Relaxed structures: Pm-3m TmTl(110) on F-43m ZnTe(110)

4 cells of TmTl(110) on 3 of ZnTe(110), with [001] along [1-1-2]; the film is strained by +0.5% and +0.5% in the plane and −0.4% along its normal. The learned potential PET-MAD placed the film on the substrate, for up to three pairs of terminations. DFT then relaxed up to 6 Å on each side of the interface, with the rest of the substrate held and the rest of the film rigid, and the same atoms of each slab alone.

The interface (27 Te, 20 Tl, 20 Tm and 27 Zn atoms), relaxed in r2SCAN+rVV10:
94
Lattice="4.303 6.0853 0 -8.606 6.0853 0 0 0 44.8" pbc="T T F"
Te -2.155 4.4 6.984
Te 2.148 4.4 6.984
Te -2.155 10.485 6.984
Zn -4.308 5.62 7.712
Zn -0.005 5.62 7.712
Zn -4.308 11.705 7.712
Zn -2.153 3.059 9.245
Zn 2.15 3.059 9.245
Zn -2.153 9.144 9.245
Te -0.003 1.528 9.35
Te -4.306 7.613 9.35
Te -0.003 7.614 9.35
Te -2.151 4.547 11.453
Te 2.152 4.547 11.453
Zn -4.302 6.075 11.496
Zn 0.001 6.075 11.496
Te -2.151 10.633 11.453
Zn -4.302 12.16 11.496
Te 0 1.521 13.619
Zn -2.151 3.043 13.619
Zn 2.151 3.043 13.619
Te -4.303 7.607 13.619
Te 0 7.607 13.619
Zn -2.151 9.128 13.619
Zn 0 0 15.771
Te -6.454 4.564 15.771
Te -2.151 4.564 15.771
Te 2.151 4.564 15.771
Zn -4.303 6.085 15.771
Zn 0 6.085 15.771
Te 0 1.521 17.922
Zn -2.151 3.043 17.922
Zn 2.151 3.043 17.922
Te -4.303 7.607 17.922
Te 0 7.607 17.922
Zn -2.151 9.128 17.922
Te 2.163 4.539 20.048
Te -2.131 4.594 20.051
Zn -4.313 6.064 20.07
Zn 0.046 6.07 20.067
Zn 4.283 6.095 20.099
Te -2.176 10.652 20.057
Zn -2.119 3.046 22.147
Zn -2.177 9.018 22.094
Te 0.008 7.611 22.24
Zn -6.492 9.065 22.162
Te -0.016 1.473 22.291
Te -4.344 7.516 22.271
Te 2.129 4.598 24.182
Te -2.14 4.47 24.433
Te -2.361 10.429 24.374
Zn -0.056 0.163 24.624
Zn -4.379 6.181 24.608
Zn 0.886 7.828 24.765
Tm -4.693 9.179 26.155
Tm 0.15 5.535 26.405
Tl 0.873 2.465 26.635
Tm -6.395 5.827 26.938
Tl -1.044 8.706 27.011
Tm -2.201 2.895 27.058
Tl -3.285 6.218 27.109
Tl 3.338 6.008 27.262
Tm 2.142 4.318 29.488
Tl -5.298 7.475 29.477
Tl -3.238 10.314 29.511
Tl -0.978 4.333 29.568
Tm -4.314 4.375 29.571
Tm -2.084 7.322 29.633
Tl 1.037 7.375 29.593
Tm 0.097 1.3 29.793
Tm -2.108 2.824 32.212
Tl 1.119 2.824 32.212
Tm -6.411 5.866 32.212
Tl -3.184 5.866 32.212
Tm 0.043 5.866 32.212
Tl 3.271 5.866 32.212
Tm -4.26 8.909 32.212
Tl -1.032 8.909 32.212
Tm 0.046 1.303 34.881
Tm -4.257 4.345 34.881
Tl -1.029 4.345 34.885
Tm 2.197 4.345 34.881
Tl -5.332 7.387 34.885
Tm -2.106 7.388 34.881
Tl 1.122 7.387 34.885
Tl -3.18 10.43 34.885
Tm -2.108 2.813 37.578
Tm -6.411 5.856 37.578
Tm 0.043 5.856 37.578
Tm -4.26 8.898 37.578
Tl 1.124 2.812 37.684
Tl -3.179 5.855 37.684
Tl 3.276 5.855 37.684
Tl -1.027 8.897 37.684

The strained slab of Pm-3m TmTl(110) alone (20 Tl and 20 Tm atoms), relaxed in r2SCAN+rVV10:
40
Lattice="4.303 6.0853 0 -8.606 6.0853 0 0 0 24" pbc="T T F"
Tl 0.906 2.875 6.622
Tl -3.376 5.949 6.622
Tl 3.079 5.949 6.621
Tl -1.245 8.961 6.62
Tm -2.298 2.879 6.745
Tm -6.561 5.892 6.729
Tm -0.106 5.893 6.729
Tm -4.449 8.965 6.745
Tm 0.079 1.214 9.423
Tm -4.255 4.279 9.418
Tl -1.016 4.255 9.389
Tm 2.2 4.279 9.417
Tl -5.307 7.315 9.39
Tm -2.072 7.299 9.422
Tl 1.147 7.316 9.389
Tl -3.168 10.34 9.389
Tm -2.029 2.706 12.026
Tl 1.198 2.706 12.026
Tm -6.332 5.748 12.026
Tl -3.105 5.748 12.026
Tm 0.122 5.748 12.026
Tl 3.35 5.748 12.026
Tm -4.181 8.791 12.026
Tl -0.953 8.791 12.026
Tm 0.125 1.185 14.695
Tm -4.178 4.228 14.695
Tl -0.95 4.227 14.699
Tm 2.276 4.227 14.695
Tl -5.253 7.269 14.699
Tm -2.027 7.27 14.695
Tl 1.201 7.269 14.699
Tl -3.101 10.312 14.699
Tm -2.029 2.695 17.392
Tm -6.332 5.738 17.392
Tm 0.122 5.738 17.392
Tm -4.181 8.78 17.392
Tl 1.203 2.694 17.498
Tl -3.1 5.737 17.498
Tl 3.355 5.737 17.498
Tl -0.948 8.78 17.498
